Relaxed structures: Pm-3m FeCo(110) on Aea2 Si2CN4(100)

6 cells of FeCo(110) on 2 of Si2CN4(100), with [1-11] along [001]; the film is strained by +0.6% and −1.3% in the plane and +0.4% along its normal. The learned potential PET-MAD placed the film on the substrate, for up to three pairs of terminations. DFT then relaxed up to 6 Å on each side of the interface, with the rest of the substrate held and the rest of the film rigid, and the same atoms of each slab alone.

The interface (14 C, 36 Co, 36 Fe, 56 N and 28 Si atoms), relaxed in r2SCAN+rVV10:
170
Lattice="4.8351 0 0 0 13.9368 0 0 0 43.2" pbc="T T F"
N 4.102 2.68 6.99
N 1.685 9.649 6.99
N 1.886 0.836 7.415
C 4.548 6.603 7.446
N 4.304 7.804 7.415
C 2.13 13.571 7.446
Si 2.612 2.332 7.484
N 4.683 5.425 7.477
Si 0.195 9.3 7.484
N 2.265 12.393 7.477
Si 4.814 3.79 8.006
Si 2.396 10.758 8.006
N 1.663 3.497 8.282
N 4.08 10.465 8.282
N 4.098 3.741 9.622
N 1.68 10.709 9.622
Si 2.419 4.102 9.741
Si 0.001 11.07 9.741
N 2.147 5.763 9.924
N 4.565 12.732 9.924
C 2.201 6.93 10.223
C 4.618 13.898 10.223
N 4.607 1.131 10.509
N 2.189 8.1 10.509
Si 0.004 2.788 10.849
Si 2.422 9.756 10.849
N 1.672 3.189 11.008
N 4.089 10.158 11.008
N 4.098 3.167 12.36
N 1.681 10.136 12.36
Si 2.423 2.816 12.514
Si 0.005 9.784 12.514
N 2.144 1.196 12.899
N 4.561 8.164 12.899
C 2.175 0 13.04
C 4.593 6.968 13.04
N 4.561 5.772 13.181
N 2.144 12.741 13.181
Si 0.005 4.153 13.566
Si 2.423 11.121 13.566
N 1.681 3.801 13.72
N 4.098 10.769 13.72
N 4.098 3.801 15.083
N 1.681 10.769 15.083
Si 2.423 4.153 15.238
Si 0.005 11.121 15.238
N 2.144 5.772 15.622
N 4.561 12.741 15.622
C 4.593 0 15.763
C 2.175 6.968 15.763
N 4.561 1.196 15.904
N 2.144 8.164 15.904
Si 0.005 2.816 16.289
Si 2.423 9.784 16.289
N 1.681 3.167 16.443
N 4.098 10.136 16.443
N 4.098 3.167 17.806
N 1.681 10.136 17.806
Si 2.423 2.816 17.961
Si 0.005 9.784 17.961
N 2.144 1.196 18.345
N 4.561 8.164 18.345
C 2.175 0 18.487
C 4.593 6.968 18.487
N 4.561 5.772 18.628
N 2.144 12.741 18.628
Si 0.005 4.153 19.012
Si 2.423 11.121 19.012
N 1.681 3.801 19.167
N 4.098 10.769 19.167
N 4.087 3.795 20.505
N 1.675 10.738 20.535
Si 2.426 4.214 20.663
Si 0.006 11.15 20.684
N 2.191 5.864 21.013
N 4.619 12.813 20.976
C 4.616 0.042 21.27
C 2.18 7.024 21.352
N 4.56 1.21 21.586
N 2.121 8.181 21.709
Si 0 2.879 21.754
Si 2.402 9.859 21.846
N 1.678 3.228 21.865
N 4.092 10.209 21.94
N 4.073 3.445 23.193
N 2.299 13.134 23.212
N 1.664 10.427 23.321
Si 2.414 3.119 23.421
C 2.275 0.349 23.542
Si 4.819 10.129 23.518
N 4.566 6.176 23.887
N 2.209 1.487 24.04
Si 4.82 4.487 24.347
N 4.461 8.587 24.337
Si 2.434 11.715 24.301
C 4.621 7.311 24.418
N 1.668 4.214 24.467
N 4.108 11.311 24.533
Fe 4.488 12.809 26.03
Fe 2.9 1.226 26.136
Fe 2.868 8.239 26.143
Co 0.462 8.233 26.237
Co 0.463 1.187 26.319
Fe 1.339 3.533 26.287
Co 2.088 5.86 26.293
Fe 4.437 5.94 26.266
Fe 1.275 10.533 26.313
Co 3.764 3.602 26.36
Co 3.644 10.543 26.378
Co 2.063 12.797 26.371
Fe 1.26 0.072 28.232
Co 3.691 0.063 28.208
Co 2.101 2.379 28.247
Fe 4.509 2.381 28.232
Fe 1.278 7.043 28.214
Co 3.685 7.063 28.229
Co 2.068 9.352 28.237
Co 0.467 4.732 28.266
Fe 2.88 4.727 28.261
Fe 4.485 9.361 28.253
Co 0.448 11.691 28.263
Fe 2.884 11.697 28.281
Fe 2.893 1.226 30.235
Fe 1.274 3.556 30.241
Co 3.692 3.554 30.25
Co 2.075 5.889 30.246
Fe 4.491 5.887 30.245
Co 0.466 8.201 30.243
Fe 1.268 10.527 30.248
Fe 4.489 12.857 30.242
Co 0.471 1.233 30.251
Fe 2.878 8.203 30.251
Co 3.685 10.521 30.257
Co 2.071 12.853 30.254
Fe 1.271 0.075 32.245
Co 3.689 0.075 32.245
Co 2.077 2.398 32.245
Fe 4.495 2.398 32.245
Co 0.466 4.721 32.245
Fe 2.883 4.721 32.245
Fe 1.271 7.043 32.245
Co 3.689 7.043 32.245
Co 2.077 9.366 32.245
Fe 4.495 9.366 32.245
Co 0.466 11.689 32.245
Fe 2.883 11.689 32.245
Co 0.466 1.236 34.252
Fe 2.883 1.236 34.252
Fe 1.271 3.559 34.252
Co 3.689 3.559 34.252
Co 2.077 5.882 34.252
Fe 4.495 5.882 34.252
Co 0.466 8.205 34.252
Fe 2.883 8.205 34.252
Fe 1.271 10.527 34.252
Co 3.689 10.527 34.252
Co 2.077 12.85 34.252
Fe 4.495 12.85 34.252
Fe 1.271 0.075 36.259
Co 3.689 0.075 36.259
Co 2.077 2.398 36.259
Fe 4.495 2.398 36.259
Co 0.466 4.721 36.259
Fe 2.883 4.721 36.259
Fe 1.271 7.043 36.259
Co 3.689 7.043 36.259
Co 2.077 9.366 36.259
Fe 4.495 9.366 36.259
Co 0.466 11.689 36.259
Fe 2.883 11.689 36.259

The strained slab of Pm-3m FeCo(110) alone (36 Co and 36 Fe atoms), relaxed in r2SCAN+rVV10:
72
Lattice="4.8351 0 0 0 13.9368 0 0 0 23.04" pbc="T T F"
Fe 2.921 1.402 6.518
Fe 1.308 3.724 6.519
Fe 4.533 6.047 6.518
Fe 2.92 8.37 6.519
Fe 1.309 10.693 6.518
Fe 4.532 13.015 6.519
Co 0.503 1.401 6.61
Co 3.726 3.725 6.61
Co 2.115 6.047 6.61
Co 0.502 8.371 6.61
Co 3.727 10.693 6.61
Co 2.114 13.016 6.61
Fe 1.309 0.24 8.514
Co 3.727 0.241 8.531
Co 2.115 2.563 8.531
Fe 4.533 2.564 8.513
Co 0.503 4.887 8.532
Fe 2.921 4.886 8.514
Fe 1.309 7.209 8.513
Co 3.727 7.209 8.531
Co 2.115 9.532 8.532
Fe 4.532 9.531 8.514
Co 0.503 11.854 8.531
Fe 2.921 11.855 8.513
Co 0.502 1.402 10.53
Fe 2.919 1.401 10.525
Fe 1.308 3.724 10.525
Co 3.726 3.724 10.53
Co 2.114 6.047 10.53
Fe 4.531 6.047 10.525
Co 0.502 8.369 10.53
Fe 2.92 8.37 10.525
Fe 1.308 10.692 10.525
Co 3.725 10.693 10.53
Co 2.114 13.015 10.53
Fe 4.532 13.016 10.525
Fe 1.308 0.24 12.524
Co 3.726 0.24 12.524
Co 2.114 2.563 12.524
Fe 4.532 2.563 12.524
Co 0.503 4.886 12.524
Fe 2.92 4.886 12.524
Fe 1.308 7.209 12.524
Co 3.726 7.209 12.524
Co 2.114 9.531 12.524
Fe 4.532 9.531 12.524
Co 0.503 11.854 12.524
Fe 2.92 11.854 12.524
Co 0.503 1.402 14.531
Fe 2.92 1.402 14.531
Fe 1.308 3.724 14.531
Co 3.726 3.724 14.531
Co 2.114 6.047 14.531
Fe 4.532 6.047 14.531
Co 0.503 8.37 14.531
Fe 2.92 8.37 14.531
Fe 1.308 10.693 14.531
Co 3.726 10.693 14.531
Co 2.114 13.016 14.531
Fe 4.532 13.016 14.531
Fe 1.308 0.24 16.538
Co 3.726 0.24 16.538
Co 2.114 2.563 16.538
Fe 4.532 2.563 16.538
Co 0.503 4.886 16.538
Fe 2.92 4.886 16.538
Fe 1.308 7.209 16.538
Co 3.726 7.209 16.538
Co 2.114 9.531 16.538
Fe 4.532 9.531 16.538
Co 0.503 11.854 16.538
Fe 2.92 11.854 16.538
